Relaxed structures: amorphous La50Ti42Zr8 oxide

A learned potential made each cell by melting and quenching, and DFT then relaxed it at 0 K.

A cell of the glass, with its volume free (La18O63Ti15Zr3), relaxed in r2SCAN+rVV10:
99
Lattice="11.3648 0 0 0 11.3648 0 0 0 11.3648" pbc="T T T"
O 10.935 10.1 0.052
O 8.405 8.006 0.201
La 1.866 4.637 0.259
O 9.069 4.774 0.262
Ti 6.04 0.067 0.618
O 4.114 5.263 0.604
La 0.956 8.429 0.742
O 2.109 0.76 0.838
O 10.084 1.555 1.069
La 5.582 3.226 1.334
Zr 8.711 6.354 1.324
Ti 0.633 1.741 1.411
La 4.735 8.069 1.373
O 7.351 10.761 1.621
La 9.388 9.68 1.758
O 10.417 7.198 1.944
O 5.083 0.865 1.978
O 6.595 6.783 1.991
O 1.284 3.299 2.088
O 7.557 2.346 2.509
O 2.784 9.126 2.503
Ti 9.247 1.801 2.703
La 3.046 0.622 3.161
O 0.55 1.042 3.179
O 0.194 9.241 3.181
O 8.432 5.888 3.324
O 9.201 0.155 3.542
O 9.853 3.177 3.64
O 5.689 8.762 3.593
O 5.376 3.476 3.74
Ti 6.989 7.415 3.694
O 8.454 8.505 3.722
La 6.798 0.066 3.981
Ti 1.829 8.972 4.028
La 10.323 7.025 4.343
O 1.047 5.685 4.43
La 0.658 3.303 4.504
La 7.684 4.054 4.536
O 2.882 2.528 4.57
O 2.212 10.565 4.82
O 2.893 7.63 4.952
O 4.827 0.955 5.07
La 10.965 11.002 5.132
Ti 4.588 2.818 5.269
O 6.26 6.565 5.281
O 7.802 1.816 5.451
O 0.368 8.648 5.617
Ti 2.238 6.064 5.734
O 9.26 5.564 5.83
O 6.973 10.026 5.833
La 4.964 8.702 5.929
O 0.639 1.573 6.247
O 3.673 4.95 6.158
O 6.032 3.83 6.327
O 9.922 3.119 6.591
O 9.287 0.013 6.825
O 1.355 4.165 6.78
Ti 5.601 5.641 6.917
La 2.676 0.56 7.026
Ti 8.626 1.71 7.029
O 1.44 6.809 7.212
Ti 1.318 8.812 7.239
O 3.988 2.504 7.27
O 3.048 9.449 7.274
O 0.665 10.542 7.353
O 4.73 7.12 7.519
Ti 7.44 10.442 7.535
Ti 0.105 2.698 7.714
Zr 9.079 4.928 7.655
Ti 2.851 3.976 7.873
O 7.168 5.765 7.942
O 7.097 0.821 7.963
O 6.051 9.461 8.25
O 8.168 3.157 8.458
O 1.827 2.389 8.606
O 4.612 4.706 8.617
O 9.762 6.612 8.605
O 8.675 9.553 8.62
O 10.472 1.55 8.746
O 10.813 4.276 8.797
La 5.893 2.651 8.883
Zr 0.394 6.277 9.018
O 0.721 8.455 8.992
La 10.633 10.54 9.185
O 2.136 5.032 9.292
O 2.948 0.092 9.446
La 7.656 7.672 9.403
La 3.991 9.072 9.465
Ti 4.954 5.479 10.336
Ti 2.399 1.545 10.411
O 5.519 7.189 10.399
La 9.524 2.926 10.513
O 6.294 4.371 10.697
O 3.712 2.681 10.781
O 6.53 1.533 11.014
O 0.748 2.534 10.981
O 0.473 6.357 10.975
O 2.968 7.995 11.207
O 5.152 9.992 11.334

A cell of the glass, with its volume free (La18O63Ti15Zr3), relaxed in r2SCAN+rVV10:
99
Lattice="11.1506 0 0 0 11.1506 0 0 0 11.1506" pbc="T T T"
La 7.151 4.68 0.242
O 0.294 10.934 0.424
O 2.239 1.952 0.651
O 3.218 10.148 0.682
O 8.44 0.625 0.789
Ti 6.708 0.528 0.866
O 5.893 2.288 0.914
O 1.014 7.819 0.876
Ti 1.929 0.226 1.041
O 0.373 4.864 1.073
O 8.784 3.482 1.224
O 9.291 8.776 1.235
O 3.392 4.499 1.27
O 4.204 7.234 1.444
Ti 7.643 8.121 1.412
O 6.405 9.774 1.366
O 8.159 6.38 1.767
O 10.721 2.022 2.04
O 5.807 4.718 2.331
La 10.661 6.629 2.375
Ti 4.034 5.749 2.464
La 10.205 10.809 2.48
La 1.517 3.476 2.567
La 2.628 8.583 2.704
O 1.643 11.033 2.816
O 6.461 0.71 2.851
Zr 5.563 2.756 2.87
Ti 9.358 3.011 2.865
O 2.312 6.113 3.055
O 3.649 2.523 3.214
O 7.289 8.369 3.284
Ti 6.276 9.991 3.326
O 0.363 8.631 3.509
O 10.333 4.402 3.605
O 7.517 3.156 3.697
O 4.622 9.792 3.84
La 7.303 5.726 3.941
O 9.114 1.375 3.976
O 4.899 6.117 4.307
O 9.497 6.614 4.589
La 2.929 0.855 4.718
Ti 7.361 1.315 4.807
O 0.805 2.139 4.775
O 10.361 10.563 4.777
O 5.563 1.937 4.973
O 7.089 10.528 5.005
Ti 0.695 9.443 5.157
O 2.486 9.152 5.318
Ti 10.367 5.186 5.591
Zr 10.434 1.37 5.697
O 6.323 4.388 5.904
La 8.835 8.549 5.927
O 9.867 3.495 6.049
O 6.756 7.314 5.98
Ti 5.276 6.097 6.13
O 3.194 2.642 6.192
O 0.013 8.312 6.338
O 7.99 1.659 6.43
O 0.818 5.432 6.374
La 5.019 9.346 6.395
Ti 4.947 3.062 6.455
O 1.074 11.141 6.471
O 3.886 0.129 6.704
O 4.078 7.321 6.708
O 4.111 4.786 7.076
O 9.298 5.832 7.06
O 9.321 10.642 7.079
La 1.487 3.387 7.547
La 1.948 7.588 7.516
La 7.949 3.846 7.673
O 10.821 1.691 7.809
O 5.655 2.407 7.941
Ti 2.513 10.937 7.885
Ti 10.708 11.025 8.13
O 6.169 5.944 8.166
O 6.501 9.205 8.382
O 3.486 9.445 8.452
La 7.481 0.424 8.601
O 9.218 8.02 8.607
O 0.919 9.828 8.683
Ti 10.133 5.896 8.76
O 2.482 1.242 8.896
Ti 4.425 5.328 8.87
Zr 7.364 7.426 8.91
O 10.719 4.237 9.036
O 2.834 4.246 9.307
O 0.496 6.859 9.297
O 3.721 6.869 9.523
O 8.148 2.515 9.558
O 9.672 11.113 9.61
O 8.525 5.683 9.671
O 5.318 4.346 10.102
La 4.106 2.365 10.332
O 5.845 0.207 10.375
La 10.801 8.887 10.441
La 4.728 9.037 10.476
La 10.112 2.208 10.748
O 6.825 7.649 10.852
La 2.017 5.874 11.043

A cell of the glass, with its volume free (La18O63Ti15Zr3), relaxed in r2SCAN+rVV10:
99
Lattice="11.1064 0 0 0 11.1064 0 0 0 11.1064" pbc="T T T"
O 3.032 4.952 0.051
O 7.288 10.069 0.321
O 4.607 0.853 0.435
O 8.904 2.472 0.401
O 4.915 8.771 0.408
O 10.5 5.252 0.678
O 2.422 7.652 0.873
Ti 1.799 9.311 0.985
La 7.843 4.789 1.099
O 6.564 6.933 1.144
La 4.295 6.338 1.418
La 9.599 9.29 1.379
Ti 4.693 10.375 1.375
La 3.487 2.771 1.618
O 0.031 1.46 1.694
O 5.528 3.997 1.672
O 8.599 0.432 1.937
O 3.038 10.459 2.201
Ti 9.585 2.017 2.413
Ti 10.453 5.621 2.44
O 9.221 6.903 2.477
O 0.6 9.275 2.572
O 5.736 10.343 2.891
O 9.825 4.011 3.039
O 7.587 2.586 3.133
O 1.933 2.614 3.308
Ti 6.106 3.566 3.442
O 3.596 5.165 3.408
O 7.095 5.244 3.434
O 0.801 6.223 3.366
La 7.027 7.587 3.5
O 4.326 7.754 3.53
La 1.138 0.528 3.838
O 4.79 2.297 3.86
O 8.913 9.362 3.852
O 9.88 1.289 4.127
La 7.547 0.337 4.203
Zr 0.943 8.146 4.317
Ti 3.889 6.415 4.667
La 1.606 4.257 4.835
O 2.089 9.626 4.755
La 4.332 9.979 4.928
La 8.515 4.586 5.335
O 6.196 3.765 5.39
O 5.589 6.503 5.395
O 8.387 7.096 5.409
O 6.832 9.173 5.399
O 2.307 6.986 5.488
O 3.044 1.042 5.588
Ti 8.985 8.875 5.653
O 10.595 3.224 5.773
O 10.822 8.411 5.884
O 5.801 0.648 6.024
Zr 4.701 2.311 6.004
O 3.733 4.457 6.04
O 0.484 0.496 6.331
Ti 9.85 1.539 6.297
O 8.167 2.217 6.342
O 9.018 10.782 6.354
O 0.539 5.456 6.691
Ti 5.416 5.037 6.863
Zr 6.468 7.676 6.9
O 4.91 8.977 7.032
Ti 2.006 1.243 7.181
O 1.667 3.012 7.156
O 7.176 5.642 7.235
Ti 1.27 7.094 7.395
O 8.283 8.624 7.538
Ti 11.021 3.929 7.635
O 1.885 8.84 7.725
O 5.438 3.448 7.846
O 9.38 4.642 7.79
O 4.799 6.343 7.921
La 6.758 10.695 7.899
O 3.674 1.663 8.069
O 10.185 2.093 8.143
La 11.013 9.891 8.336
La 7.708 3.184 8.626
O 2.336 6.376 8.649
O 10.982 7.402 8.607
O 1.516 0.465 8.867
La 8.742 6.639 8.912
La 3.157 4.001 8.952
La 3.873 8.436 9.065
O 4.738 10.658 9.106
O 6.418 8.072 9.194
O 0.648 4.138 9.353
O 7.246 1.115 9.599
Ti 3.448 0.591 9.858
O 7.594 4.935 10.035
O 9.719 0.016 10.392
La 0.158 2.017 10.434
O 2.584 2.222 10.559
La 0.991 6.353 10.6
O 2.723 10.192 10.7
O 8.613 7.843 10.898
Ti 6.799 8.352 10.972
O 0.354 8.97 11.016
Ti 8.215 0.694 11.098

A cell of the glass, with its volume free (La18O63Ti15Zr3), relaxed in r2SCAN+rVV10:
99
Lattice="11.0141 0 0 0 11.0141 0 0 0 11.0141" pbc="T T T"
O 3.091 0.694 0.204
O 3.237 5.336 0.228
O 6.599 2.047 0.263
Ti 8.151 2.934 0.394
O 3.711 8.641 0.438
O 5.817 10.471 0.566
Ti 6.96 6.165 0.732
O 8.852 9.931 0.847
Ti 7.147 9.25 0.921
O 0.269 5.536 1.136
O 8.778 6.667 1.08
O 7.439 4.463 1.385
O 1.862 2.596 1.497
Ti 2.055 5.571 1.546
Zr 1.521 0.536 1.564
O 9.264 2.483 1.737
O 5.605 6.51 1.846
La 10.671 8.02 1.844
O 4.648 3.056 1.871
O 2.067 7.22 2.285
La 5.158 0.976 2.419
O 0.416 10.097 2.489
O 3.088 10.643 2.569
O 6.677 8.749 2.676
La 4.162 8.339 2.773
La 9.409 4.751 2.896
O 2.913 4.78 3.023
La 9.359 0.39 3.115
Ti 2.185 3.026 3.219
La 5.499 4.648 3.27
O 7.048 0.455 3.605
O 0.913 1.538 3.75
O 9.23 8.941 3.673
O 0.667 4.038 3.822
O 7.449 3.575 3.861
O 8.085 6.5 4.027
O 10.77 6.91 4.12
Ti 7.564 8.193 4.243
O 3.445 2.231 4.321
O 4.27 6.667 4.532
O 4.787 10.217 4.519
La 2.299 10.81 4.799
La 1.854 6.026 4.895
Ti 10.77 8.696 4.921
O 9.205 1.645 5.112
O 10.909 10.554 5.149
O 9.632 4.12 5.322
O 1.578 8.51 5.268
Ti 6.249 10.932 5.262
Zr 0.039 2.735 5.387
O 7.673 9.739 5.588
O 5.994 1.753 5.737
Zr 7.654 2.965 5.698
O 5.707 4.578 5.778
O 6.585 7.439 5.841
Ti 5.01 6.217 6.182
O 1.624 3.671 6.323
La 9.229 6.129 6.323
O 10.023 8.43 6.545
La 4.026 2.927 6.718
O 3.396 5.518 6.901
O 0.542 6.128 6.912
La 9.442 10.936 6.905
O 2.892 0.504 6.961
O 3.606 8.572 7.193
O 5.835 10.551 7.169
O 10.71 2 7.427
O 8.115 4.225 7.369
O 8.1 1.778 7.567
Ti 4.095 10.211 7.775
La 1.262 8.32 7.878
Ti 1.537 4.81 8.021
La 7.02 8.431 8.001
O 5.725 6.347 8.054
Ti 9.341 2.931 8.494
O 8.374 6.565 8.534
O 0.039 10.362 8.525
O 5.784 3.439 8.567
O 10.887 4.218 8.727
Ti 6.853 4.924 8.717
O 2.636 3.409 8.801
La 1.636 1.099 9.042
O 4.401 0.871 9.118
O 1.789 6.328 9.134
O 8.443 10.111 9.089
La 6.692 0.86 9.206
O 2.661 9.89 9.235
O 5.149 9.326 9.255
La 4.11 6.978 9.767
O 8.376 4.234 9.906
O 9.096 1.88 9.959
La 10.096 6.024 10.052
Ti 10.06 10.082 10.123
O 10.691 8.396 10.318
O 5.937 5.348 10.375
La 4.315 3.242 10.637
Ti 4.017 10.184 10.562
O 6.821 7.92 10.777
O 0.285 0.256 10.967

A cell of the glass, with its volume free (La18O63Ti15Zr3), relaxed in r2SCAN+rVV10:
99
Lattice="11.3131 0 0 0 11.3131 0 0 0 11.3131" pbc="T T T"
O 5.085 6.177 0.185
La 2.625 11.007 0.192
O 9.874 7.491 0.28
O 1.602 1.848 0.365
O 7.658 5.16 0.389
O 10.919 4.231 0.479
O 9.94 1.667 0.754
O 7.351 2.315 0.787
O 7.24 7.667 0.862
O 1.327 8.991 0.895
O 1.228 6.109 1.112
O 4.352 9.453 1.205
O 10.011 10.185 1.204
La 3.173 7.259 1.276
O 6.927 10.431 1.523
O 4.412 0.803 1.703
Ti 6.321 6.166 1.708
La 8.734 3.699 1.897
O 5.823 4.404 2.172
Ti 5.281 10.631 2.254
O 2.862 4.508 2.431
Ti 0.772 4.788 2.406
O 1.677 11.104 2.413
La 8.68 8.727 2.482
La 10.727 0.611 2.749
O 0.384 3.049 2.697
O 10.384 5.451 2.755
Ti 1.201 9.258 2.776
O 4.983 6.774 2.856
La 2.761 2.025 2.989
O 11.104 8.039 3.068
O 7.664 6.244 3.245
Ti 4.374 4.841 3.377
O 2.625 8.438 3.385
O 9.004 2.243 3.813
O 8.932 10.853 4.005
O 5.269 10.225 4.081
Ti 10.76 6.557 4.249
O 4.467 3.333 4.316
O 1.028 5.379 4.298
O 0.385 10.192 4.395
O 0.923 1.484 4.563
O 9.297 7.91 4.72
O 3.501 0.858 4.888
O 3.678 5.832 4.874
Ti 8.333 0.964 4.958
Ti 7.871 6.539 5.101
La 4.448 8.058 5.128
La 10.835 3.224 5.208
O 6.51 1.188 5.314
O 9.676 5.411 5.334
O 6.763 7.936 5.358
Ti 10.67 9.156 5.568
Ti 4.958 0.007 5.683
Zr 1.789 11.287 5.662
O 0.165 7.489 5.865
O 6.733 5.249 6.046
Ti 2.316 5.408 6.08
O 3.393 9.972 6.222
O 9.422 1.514 6.319
La 5.469 3.23 6.455
O 9.441 9.967 6.633
O 0.794 4.387 6.786
O 0.631 9.904 6.874
O 3.405 4.282 7.076
O 5.887 10.404 7.05
O 1.376 1.094 7.247
O 2.458 6.825 7.156
O 8.422 6.812 7.185
O 4.601 1.226 7.302
La 10.696 6.148 7.647
La 7.649 9.054 7.631
Ti 6.745 6.071 7.804
O 5.366 7.223 7.782
La 10.645 0.233 8.122
La 2.274 9.042 8.38
La 1.999 2.906 8.56
Ti 5.404 0.147 8.686
O 6.088 4.629 8.666
La 3.736 5.761 9.136
O 1.28 5.169 9.433
O 11.113 2.259 9.45
O 7.35 7.254 9.482
O 0.225 7.76 9.479
O 6.71 10.238 9.506
O 4.001 10.628 9.514
O 6.218 1.48 9.622
O 9.605 5.646 9.743
O 9.49 10.21 9.697
O 0.942 10.476 9.849
O 3.694 3.579 9.951
O 3.322 7.86 10.169
La 5.588 8.578 10.6
Zr 0.099 6.013 10.761
Ti 8.393 6.592 10.82
Zr 10.879 9.282 10.834
La 5.761 3.483 10.953
La 7.977 0.364 11.133
Ti 11.301 2.509 11.228

A cell of the glass, with its volume free (La18O63Ti16Zr2), relaxed in r2SCAN+rVV10:
99
Lattice="11.1148 0 0 0 11.1148 0 0 0 11.1148" pbc="T T T"
O 3.367 7.232 0.105
O 5.895 9.536 0.117
O 9.726 9.973 0.35
O 8.847 2.545 0.477
Ti 7.794 9.955 0.519
O 3.232 10.729 0.491
O 7.878 5.871 0.641
O 0.139 7.579 0.571
Ti 3.825 1.297 0.678
La 4.967 5.352 0.656
O 3.023 3.249 0.991
La 10.198 4.997 1.132
Ti 1.778 6.839 1.122
Zr 4.179 8.888 1.286
O 7.658 0.117 1.753
Ti 10.011 8.45 1.777
O 8.11 8.606 1.845
La 10.546 0.922 1.874
La 7.047 2.464 2.146
O 2.264 8.304 2.128
O 5.283 7.396 2.154
O 1.743 1.181 2.35
O 4.734 1.426 2.301
O 1.552 5.544 2.446
Ti 1.86 2.958 2.464
O 11.113 3.18 2.532
O 5.776 4.363 2.539
O 9.852 6.851 2.614
O 8.689 4.3 3.005
La 7.534 6.412 3.03
O 10.512 9.714 2.966
O 4.19 9.859 3.079
O 9.092 1.69 3.669
Ti 4.811 0.384 3.895
La 7.997 10.12 3.871
O 2.469 3.377 4.098
Ti 9.743 3.382 4.137
La 1.675 9.722 4.081
O 6.17 1.773 4.396
Ti 1.676 5.574 4.407
O 3.462 5.833 4.438
O 1.084 7.266 4.625
La 4.767 3.8 4.703
La 4.897 7.746 4.659
O 7.616 8.099 4.73
O 0.345 0.411 4.965
O 3.424 0.701 4.972
O 0.127 4.238 5.011
O 6.275 5.617 5.049
O 5.813 10.351 5.015
O 8.879 3.573 5.766
O 3.112 8.648 5.875
O 8.728 10.67 5.962
La 1.484 2.098 6.095
O 0.529 9.308 6.227
La 7.608 1.776 6.415
O 1.674 5.658 6.48
Ti 10.498 10.794 6.457
Ti 1.225 7.613 6.586
O 5.867 7.485 6.833
O 3.395 3.265 6.896
O 6.164 3.661 6.903
Ti 6.286 5.603 6.865
La 4.262 10.497 6.852
La 8.062 8.435 7.201
O 10.579 1.311 7.302
La 10.198 4.838 7.294
O 10.6 7.131 7.311
O 4.419 5.601 7.401
O 2.342 0.475 7.724
Ti 2.784 4.761 7.682
O 7.878 5.943 7.798
O 5.799 0.842 8.029
O 9.887 9.943 8.14
O 1.088 3.778 8.293
O 1.978 7.666 8.285
O 6.207 9.405 8.367
O 8.333 2.422 8.685
La 4.358 7.651 8.778
La 5.025 2.843 8.866
O 3.926 10.031 9.213
La 11.041 8.366 9.43
Ti 2.477 0.023 9.498
La 9.981 0.72 9.527
O 3.383 4.544 9.504
Ti 5.967 10.73 9.571
O 8.599 7.881 9.739
O 9.28 4.884 9.803
O 5.982 6.468 9.887
O 0.886 10.467 9.903
O 2.931 1.781 10.009
Ti 7.811 6.319 9.961
O 7.718 10.993 10.023
Ti 8.189 3.408 10.154
Zr 1.659 3.504 10.264
O 6.46 3.777 10.551
O 5.326 1.216 10.763
O 0.276 2.225 10.919
O 1.126 5.272 11.044
